Relaxed structures from a DFT study of the reaction Si3H8(g) + H* → SiH3* + Si2H6(g) (exchange with a surface group; the molecule's Si atom gives one of its own H atoms to the leaving group, and takes the surface's) at a surface Si atom on H-covered Si(001)-2×1, strained by +3.0% in its plane

They can include metastable forms and reference structures, such as a clean host or a free molecule. Learned potentials proposed many of the starting structures, and made any amorphous part.

A slab (H56Si115), relaxed in r2SCAN+rVV10 with the first 64 atoms held:
171
Lattice="15.836 0 0 0 15.836 0 0 0 27.5" pbc="T T F"
H 1.98 0.826 6
H 5.939 0.826 6
H 9.898 0.826 6
H 13.857 0.826 6
H 1.98 3.134 6
H 5.939 3.134 6
H 9.898 3.134 6
H 13.857 3.134 6
H 1.98 4.785 6
H 5.939 4.785 6
H 9.898 4.785 6
H 13.857 4.785 6
H 1.98 7.093 6
H 5.939 7.093 6
H 9.898 7.093 6
H 13.857 7.093 6
H 1.98 8.743 6
H 5.939 8.743 6
H 9.898 8.743 6
H 13.857 8.743 6
H 1.98 11.052 6
H 5.939 11.052 6
H 9.898 11.052 6
H 13.857 11.052 6
H 1.98 12.703 6
H 5.939 12.703 6
H 9.898 12.703 6
H 13.857 12.703 6
H 1.98 15.011 6
H 5.939 15.011 6
H 9.898 15.011 6
H 13.857 15.011 6
Si 1.98 1.98 6.942
Si 5.939 1.98 6.942
Si 9.898 1.98 6.942
Si 13.857 1.98 6.942
Si 1.98 5.939 6.942
Si 5.939 5.939 6.942
Si 9.898 5.939 6.942
Si 13.857 5.939 6.942
Si 1.98 9.898 6.942
Si 5.939 9.898 6.942
Si 9.898 9.898 6.942
Si 13.857 9.898 6.942
Si 1.98 13.857 6.942
Si 5.939 13.857 6.942
Si 9.898 13.857 6.942
Si 13.857 13.857 6.942
Si 0 1.98 8.273
Si 3.959 1.98 8.273
Si 7.918 1.98 8.273
Si 11.877 1.98 8.273
Si 0 5.939 8.273
Si 3.959 5.939 8.273
Si 7.918 5.939 8.273
Si 11.877 5.939 8.273
Si 0 9.898 8.273
Si 3.959 9.898 8.273
Si 7.918 9.898 8.273
Si 11.877 9.898 8.273
Si 0 13.857 8.273
Si 3.959 13.857 8.273
Si 7.918 13.857 8.273
Si 11.877 13.857 8.273
Si 3.992 0 9.6
Si 7.885 0 9.601
Si 11.91 0 9.6
Si 15.803 0 9.601
Si 3.992 3.959 9.601
Si 7.884 3.959 9.601
Si 11.91 3.958 9.598
Si 15.804 3.959 9.599
Si 3.992 7.918 9.601
Si 7.885 7.918 9.601
Si 11.91 7.918 9.6
Si 15.804 7.918 9.6
Si 3.992 11.877 9.601
Si 7.884 11.877 9.601
Si 11.91 11.877 9.599
Si 15.804 11.878 9.599
Si 1.98 0.001 10.836
Si 9.898 0.001 10.834
Si 1.98 3.959 10.835
Si 9.898 3.957 10.832
Si 1.98 7.918 10.837
Si 9.898 7.918 10.835
Si 1.98 11.878 10.835
Si 9.897 11.877 10.833
Si 5.938 0.001 11.021
Si 13.857 0 11.021
Si 5.937 3.96 11.023
Si 13.857 3.956 11.017
Si 5.938 7.918 11.023
Si 13.857 7.918 11.02
Si 5.938 11.875 11.024
Si 13.856 11.879 11.018
Si 1.98 1.98 12.114
Si 9.897 1.98 12.113
Si 1.98 5.938 12.114
Si 9.9 5.935 12.109
Si 1.98 9.899 12.114
Si 9.898 9.899 12.114
Si 1.98 13.857 12.113
Si 9.899 13.857 12.11
Si 5.938 1.98 12.401
Si 13.856 1.979 12.399
Si 5.936 5.94 12.404
Si 13.857 5.935 12.393
Si 5.937 9.895 12.406
Si 13.856 9.902 12.395
Si 5.937 13.857 12.399
Si 13.856 13.856 12.4
Si 0.129 1.98 13.596
Si 3.829 1.981 13.598
Si 8.048 1.98 13.596
Si 11.747 1.979 13.595
Si 0.125 5.935 13.59
Si 3.827 5.938 13.603
Si 8.05 5.933 13.591
Si 11.752 5.934 13.588
Si 0.125 9.902 13.59
Si 3.827 9.899 13.603
Si 8.048 9.898 13.6
Si 11.752 9.903 13.592
Si 0.129 13.857 13.595
Si 3.829 13.857 13.597
Si 8.048 13.858 13.589
Si 11.747 13.856 13.596
Si 8.712 7.911 14.745
Si 0.768 0 14.77
Si 3.19 0 14.771
Si 8.686 -0.001 14.769
Si 11.108 0 14.77
Si 0.766 3.96 14.771
Si 3.189 3.959 14.776
Si 8.688 3.959 14.773
Si 11.11 3.959 14.77
Si 0.75 7.919 14.76
Si 3.166 7.919 14.762
Si 11.127 7.917 14.759
Si 0.767 11.878 14.771
Si 3.189 11.879 14.776
Si 8.685 11.882 14.767
Si 11.107 11.878 14.774
H 6.006 9.71 16.026
H 5.935 6.304 16.059
H 0.274 0 16.18
H 3.682 0 16.182
H 11.6 0 16.181
H 0.27 3.96 16.18
H 3.68 3.958 16.187
H 8.194 3.961 16.183
H 11.604 3.962 16.18
H 0.263 7.918 16.172
H 3.62 7.923 16.187
H 8.254 7.891 16.166
H 11.605 7.916 16.174
H 0.271 11.876 16.18
H 3.68 11.882 16.186
H 8.181 11.903 16.172
H 11.598 11.877 16.185
H 8.192 15.832 16.179
Si 6 6.851 17.443
Si 6.033 9.202 17.429
H 9.158 9.776 17.789
H 7.227 6.317 18.089
H 4.81 9.716 18.106
H 4.818 6.355 18.195
Si 7.912 10.03 18.558
H 7.796 11.49 18.805
H 8.021 9.339 19.87

A slab (H56Si115), relaxed in r2SCAN+rVV10 with the first 64 atoms held:
171
Lattice="15.836 0 0 0 15.836 0 0 0 27.5" pbc="T T F"
H 1.98 0.826 6
H 5.939 0.826 6
H 9.898 0.826 6
H 13.857 0.826 6
H 1.98 3.134 6
H 5.939 3.134 6
H 9.898 3.134 6
H 13.857 3.134 6
H 1.98 4.785 6
H 5.939 4.785 6
H 9.898 4.785 6
H 13.857 4.785 6
H 1.98 7.093 6
H 5.939 7.093 6
H 9.898 7.093 6
H 13.857 7.093 6
H 1.98 8.743 6
H 5.939 8.743 6
H 9.898 8.743 6
H 13.857 8.743 6
H 1.98 11.052 6
H 5.939 11.052 6
H 9.898 11.052 6
H 13.857 11.052 6
H 1.98 12.703 6
H 5.939 12.703 6
H 9.898 12.703 6
H 13.857 12.703 6
H 1.98 15.011 6
H 5.939 15.011 6
H 9.898 15.011 6
H 13.857 15.011 6
Si 1.98 1.98 6.942
Si 5.939 1.98 6.942
Si 9.898 1.98 6.942
Si 13.857 1.98 6.942
Si 1.98 5.939 6.942
Si 5.939 5.939 6.942
Si 9.898 5.939 6.942
Si 13.857 5.939 6.942
Si 1.98 9.898 6.942
Si 5.939 9.898 6.942
Si 9.898 9.898 6.942
Si 13.857 9.898 6.942
Si 1.98 13.857 6.942
Si 5.939 13.857 6.942
Si 9.898 13.857 6.942
Si 13.857 13.857 6.942
Si 0 1.98 8.273
Si 3.959 1.98 8.273
Si 7.918 1.98 8.273
Si 11.877 1.98 8.273
Si 0 5.939 8.273
Si 3.959 5.939 8.273
Si 7.918 5.939 8.273
Si 11.877 5.939 8.273
Si 0 9.898 8.273
Si 3.959 9.898 8.273
Si 7.918 9.898 8.273
Si 11.877 9.898 8.273
Si 0 13.857 8.273
Si 3.959 13.857 8.273
Si 7.918 13.857 8.273
Si 11.877 13.857 8.273
Si 3.992 -0.001 9.6
Si 7.885 0 9.6
Si 11.91 0 9.6
Si 15.803 -0.001 9.6
Si 3.992 3.96 9.602
Si 7.884 3.96 9.602
Si 11.909 3.959 9.601
Si 15.804 3.959 9.601
Si 3.992 7.917 9.602
Si 7.884 7.917 9.602
Si 11.91 7.917 9.601
Si 15.804 7.917 9.601
Si 3.993 11.877 9.6
Si 7.885 11.877 9.6
Si 11.91 11.878 9.599
Si 15.803 11.878 9.599
Si 9.898 0 10.834
Si 1.98 3.961 10.837
Si 9.897 3.96 10.835
Si 1.98 7.915 10.837
Si 9.897 7.917 10.836
Si 1.98 11.879 10.832
Si 9.898 11.878 10.834
Si 1.98 15.834 10.832
Si 5.939 0 11.021
Si 13.856 -0.001 11.02
Si 5.938 3.962 11.025
Si 13.857 3.959 11.02
Si 5.938 7.916 11.025
Si 13.857 7.917 11.021
Si 5.939 11.877 11.022
Si 13.856 11.879 11.018
Si 1.979 1.977 12.108
Si 9.898 1.98 12.112
Si 1.979 5.938 12.122
Si 9.895 5.938 12.116
Si 1.981 9.9 12.108
Si 9.898 9.899 12.111
Si 1.979 13.856 12.113
Si 9.898 13.857 12.113
Si 5.939 1.979 12.398
Si 13.856 1.978 12.396
Si 5.937 5.94 12.411
Si 13.858 5.937 12.4
Si 5.939 9.897 12.4
Si 13.856 9.901 12.393
Si 5.939 13.856 12.4
Si 13.857 13.856 12.399
Si 0.129 1.976 13.588
Si 3.829 1.977 13.59
Si 8.048 1.979 13.594
Si 11.748 1.979 13.594
Si 0.126 5.936 13.604
Si 3.826 5.939 13.612
Si 8.047 5.939 13.606
Si 11.75 5.937 13.593
Si 0.128 9.902 13.584
Si 3.829 9.9 13.593
Si 8.049 9.9 13.595
Si 11.751 9.9 13.591
Si 0.129 13.855 13.597
Si 3.829 13.857 13.596
Si 8.048 13.857 13.596
Si 11.748 13.857 13.595
Si 0.768 0 14.768
Si 3.189 0.001 14.769
Si 8.687 0 14.77
Si 11.109 0 14.77
Si 0.762 3.949 14.772
Si 3.186 3.949 14.771
Si 8.689 3.955 14.773
Si 11.11 3.958 14.771
Si 0.754 7.929 14.766
Si 3.177 7.928 14.769
Si 8.701 7.923 14.766
Si 11.119 7.919 14.764
Si 0.768 11.874 14.769
Si 3.189 11.877 14.77
Si 8.688 11.878 14.771
Si 11.11 11.877 14.769
H 5.855 6.022 16.08
H 0.274 0.004 16.179
H 3.682 0.007 16.18
H 8.195 0.001 16.181
H 11.601 0.001 16.18
H 0.26 3.927 16.178
H 3.685 3.926 16.179
H 8.2 3.942 16.185
H 11.603 3.958 16.181
H 8.232 7.94 16.183
H 11.608 7.921 16.176
H 0.245 7.953 16.169
H 3.665 7.953 16.181
H 0.278 11.862 16.181
H 3.681 11.874 16.181
H 8.196 11.877 16.181
H 11.604 11.876 16.179
H 1.907 5.918 16.897
Si 6.024 6.424 17.504
H 5.956 7.905 17.586
H 7.37 5.985 17.955
Si 2.211 6.191 18.325
H 2.082 7.653 18.558
H 4.445 3.985 18.772
Si 4.371 5.47 18.857
H 1.201 5.483 19.155
H 4.655 5.856 20.269

A slab (H56Si115), relaxed in r2SCAN+rVV10 with the first 64 atoms held:
171
Lattice="15.836 0 0 0 15.836 0 0 0 27.5" pbc="T T F"
H 1.98 0.826 6
H 5.939 0.826 6
H 9.898 0.826 6
H 13.857 0.826 6
H 1.98 3.134 6
H 5.939 3.134 6
H 9.898 3.134 6
H 13.857 3.134 6
H 1.98 4.785 6
H 5.939 4.785 6
H 9.898 4.785 6
H 13.857 4.785 6
H 1.98 7.093 6
H 5.939 7.093 6
H 9.898 7.093 6
H 13.857 7.093 6
H 1.98 8.743 6
H 5.939 8.743 6
H 9.898 8.743 6
H 13.857 8.743 6
H 1.98 11.052 6
H 5.939 11.052 6
H 9.898 11.052 6
H 13.857 11.052 6
H 1.98 12.703 6
H 5.939 12.703 6
H 9.898 12.703 6
H 13.857 12.703 6
H 1.98 15.011 6
H 5.939 15.011 6
H 9.898 15.011 6
H 13.857 15.011 6
Si 1.98 1.98 6.942
Si 5.939 1.98 6.942
Si 9.898 1.98 6.942
Si 13.857 1.98 6.942
Si 1.98 5.939 6.942
Si 5.939 5.939 6.942
Si 9.898 5.939 6.942
Si 13.857 5.939 6.942
Si 1.98 9.898 6.942
Si 5.939 9.898 6.942
Si 9.898 9.898 6.942
Si 13.857 9.898 6.942
Si 1.98 13.857 6.942
Si 5.939 13.857 6.942
Si 9.898 13.857 6.942
Si 13.857 13.857 6.942
Si 0 1.98 8.273
Si 3.959 1.98 8.273
Si 7.918 1.98 8.273
Si 11.877 1.98 8.273
Si 0 5.939 8.273
Si 3.959 5.939 8.273
Si 7.918 5.939 8.273
Si 11.877 5.939 8.273
Si 0 9.898 8.273
Si 3.959 9.898 8.273
Si 7.918 9.898 8.273
Si 11.877 9.898 8.273
Si 0 13.857 8.273
Si 3.959 13.857 8.273
Si 7.918 13.857 8.273
Si 11.877 13.857 8.273
Si 3.992 0 9.601
Si 7.885 0 9.601
Si 11.91 0 9.6
Si 15.803 0 9.601
Si 3.992 3.959 9.601
Si 7.885 3.96 9.601
Si 11.909 3.959 9.599
Si 15.804 3.959 9.6
Si 3.992 7.918 9.602
Si 7.885 7.918 9.602
Si 11.909 7.917 9.601
Si 15.804 7.918 9.601
Si 3.992 11.877 9.6
Si 7.884 11.877 9.6
Si 11.911 11.878 9.598
Si 15.805 11.878 9.599
Si 1.979 0 10.835
Si 9.898 0 10.834
Si 1.98 3.958 10.835
Si 9.898 3.959 10.835
Si 1.98 7.918 10.837
Si 9.897 7.917 10.838
Si 1.98 11.877 10.835
Si 9.898 11.881 10.83
Si 5.938 0 11.022
Si 13.856 0 11.021
Si 5.938 3.96 11.024
Si 13.856 3.957 11.018
Si 5.938 7.918 11.024
Si 13.856 7.917 11.021
Si 5.937 11.877 11.023
Si 13.858 11.88 11.016
Si 1.979 1.979 12.113
Si 9.898 1.979 12.112
Si 1.98 5.937 12.114
Si 9.898 5.935 12.118
Si 1.981 9.898 12.115
Si 9.899 9.903 12.106
Si 1.98 13.856 12.113
Si 9.897 13.857 12.113
Si 5.937 1.979 12.401
Si 13.856 1.979 12.399
Si 5.937 5.94 12.406
Si 13.856 5.933 12.396
Si 5.935 9.897 12.402
Si 13.859 9.903 12.391
Si 5.938 13.856 12.402
Si 13.856 13.857 12.399
Si 0.129 1.979 13.595
Si 3.828 1.979 13.597
Si 8.048 1.979 13.593
Si 11.746 1.98 13.595
Si 0.125 5.934 13.591
Si 3.827 5.937 13.602
Si 8.047 5.934 13.603
Si 11.752 5.932 13.598
Si 0.126 9.901 13.591
Si 3.828 9.897 13.605
Si 8.049 9.906 13.587
Si 11.753 9.905 13.584
Si 0.129 13.856 13.595
Si 3.828 13.856 13.597
Si 8.048 13.856 13.597
Si 11.748 13.857 13.595
Si 8.716 7.927 14.734
Si 0.767 0 14.77
Si 3.189 0 14.771
Si 8.687 0.001 14.77
Si 11.109 0 14.77
Si 0.766 3.958 14.771
Si 3.188 3.957 14.774
Si 8.684 3.953 14.779
Si 11.108 3.955 14.779
Si 0.752 7.917 14.76
Si 3.168 7.915 14.767
Si 11.129 7.925 14.756
Si 0.766 11.877 14.771
Si 3.188 11.878 14.775
Si 8.688 11.876 14.774
Si 11.111 11.877 14.77
H 0.274 -0.001 16.18
H 3.68 0 16.182
H 8.195 0.002 16.181
H 11.602 0.001 16.18
H 8.177 3.935 16.183
H 11.607 3.946 16.187
H 0.271 3.958 16.18
H 3.68 3.955 16.185
H 0.269 7.917 16.174
H 3.613 7.91 16.191
H 11.606 7.938 16.172
H 8.262 7.953 16.154
H 0.27 11.876 16.18
H 3.679 11.882 16.186
H 8.194 11.871 16.183
H 11.607 11.873 16.179
H 5.948 9.116 16.72
H 6.056 6.709 16.804
H 9.791 5.987 17.189
Si 6.081 7.947 17.63
H 8.854 9.285 18.415
H 4.903 7.918 18.537
Si 9.398 6.175 18.611
Si 8.08 8.092 18.858
H 8.637 4.974 19.042
H 10.637 6.269 19.425
H 7.771 8.269 20.304

A slab (H50Si113), relaxed in r2SCAN+rVV10 with the first 64 atoms held:
163
Lattice="15.836 0 0 0 15.836 0 0 0 27.5" pbc="T T F"
H 1.98 0.826 6
H 5.939 0.826 6
H 9.898 0.826 6
H 13.857 0.826 6
H 1.98 3.134 6
H 5.939 3.134 6
H 9.898 3.134 6
H 13.857 3.134 6
H 1.98 4.785 6
H 5.939 4.785 6
H 9.898 4.785 6
H 13.857 4.785 6
H 1.98 7.093 6
H 5.939 7.093 6
H 9.898 7.093 6
H 13.857 7.093 6
H 1.98 8.743 6
H 5.939 8.743 6
H 9.898 8.743 6
H 13.857 8.743 6
H 1.98 11.052 6
H 5.939 11.052 6
H 9.898 11.052 6
H 13.857 11.052 6
H 1.98 12.703 6
H 5.939 12.703 6
H 9.898 12.703 6
H 13.857 12.703 6
H 1.98 15.011 6
H 5.939 15.011 6
H 9.898 15.011 6
H 13.857 15.011 6
Si 1.98 1.98 6.942
Si 5.939 1.98 6.942
Si 9.898 1.98 6.942
Si 13.857 1.98 6.942
Si 1.98 5.939 6.942
Si 5.939 5.939 6.942
Si 9.898 5.939 6.942
Si 13.857 5.939 6.942
Si 1.98 9.898 6.942
Si 5.939 9.898 6.942
Si 9.898 9.898 6.942
Si 13.857 9.898 6.942
Si 1.98 13.857 6.942
Si 5.939 13.857 6.942
Si 9.898 13.857 6.942
Si 13.857 13.857 6.942
Si 0 1.98 8.273
Si 3.959 1.98 8.273
Si 7.918 1.98 8.273
Si 11.877 1.98 8.273
Si 0 5.939 8.273
Si 3.959 5.939 8.273
Si 7.918 5.939 8.273
Si 11.877 5.939 8.273
Si 0 9.898 8.273
Si 3.959 9.898 8.273
Si 7.918 9.898 8.273
Si 11.877 9.898 8.273
Si 0 13.857 8.273
Si 3.959 13.857 8.273
Si 7.918 13.857 8.273
Si 11.877 13.857 8.273
Si 3.992 0 9.6
Si 7.885 0 9.601
Si 11.91 0 9.601
Si 15.803 0 9.601
Si 3.992 3.959 9.601
Si 7.885 3.959 9.601
Si 11.911 3.958 9.6
Si 15.803 3.959 9.601
Si 3.991 7.918 9.6
Si 7.885 7.918 9.601
Si 11.91 7.918 9.601
Si 15.803 7.918 9.601
Si 3.992 11.877 9.601
Si 7.885 11.877 9.6
Si 11.911 11.878 9.6
Si 15.803 11.877 9.601
Si 1.979 0 10.835
Si 9.897 0 10.835
Si 1.98 3.959 10.835
Si 9.899 3.957 10.833
Si 1.979 7.918 10.836
Si 9.897 7.918 10.835
Si 1.98 11.877 10.835
Si 9.899 11.879 10.833
Si 5.938 0 11.021
Si 13.856 0 11.022
Si 5.938 3.959 11.022
Si 13.856 3.959 11.021
Si 5.938 7.918 11.021
Si 13.856 7.918 11.022
Si 5.938 11.877 11.022
Si 13.856 11.877 11.021
Si 1.979 1.98 12.113
Si 9.897 1.979 12.113
Si 1.98 5.939 12.114
Si 9.899 5.936 12.11
Si 1.98 9.897 12.114
Si 9.899 9.9 12.11
Si 1.979 13.856 12.113
Si 9.897 13.857 12.113
Si 5.938 1.979 12.4
Si 13.856 1.98 12.4
Si 5.937 5.939 12.4
Si 13.856 5.938 12.4
Si 5.937 9.897 12.4
Si 13.856 9.898 12.4
Si 5.938 13.857 12.4
Si 13.856 13.856 12.401
Si 0.129 1.98 13.596
Si 3.829 1.98 13.596
Si 8.047 1.98 13.595
Si 11.746 1.979 13.596
Si 0.129 5.938 13.595
Si 3.829 5.939 13.598
Si 8.049 5.938 13.589
Si 11.746 5.936 13.595
Si 0.129 9.898 13.596
Si 3.829 9.897 13.598
Si 8.049 9.898 13.588
Si 11.745 9.9 13.595
Si 0.129 13.856 13.596
Si 3.829 13.856 13.596
Si 8.047 13.856 13.594
Si 11.746 13.856 13.597
Si 0.768 0 14.771
Si 3.19 0 14.771
Si 8.685 0 14.77
Si 11.107 0 14.771
Si 0.768 3.959 14.771
Si 3.19 3.959 14.772
Si 8.684 3.96 14.771
Si 11.106 3.958 14.772
Si 0.766 7.918 14.77
Si 3.188 7.918 14.774
Si 8.682 7.918 14.771
Si 11.104 7.918 14.766
Si 0.769 11.877 14.771
Si 3.191 11.877 14.772
Si 8.683 11.876 14.77
Si 11.105 11.877 14.773
H 0.276 0 16.181
H 3.682 0 16.181
H 8.193 0 16.18
H 11.599 0.001 16.182
H 0.275 3.959 16.181
H 3.681 3.958 16.182
H 8.189 3.959 16.18
H 11.6 3.957 16.182
H 0.274 7.918 16.18
H 3.671 7.919 16.186
H 11.594 7.919 16.178
H 0.277 11.877 16.182
H 3.683 11.878 16.182
H 8.188 11.879 16.179
H 11.596 11.875 16.183
H 6.407 7.88 16.97
Si 7.893 7.92 16.971
H 8.402 6.735 17.709
H 8.335 9.149 17.679
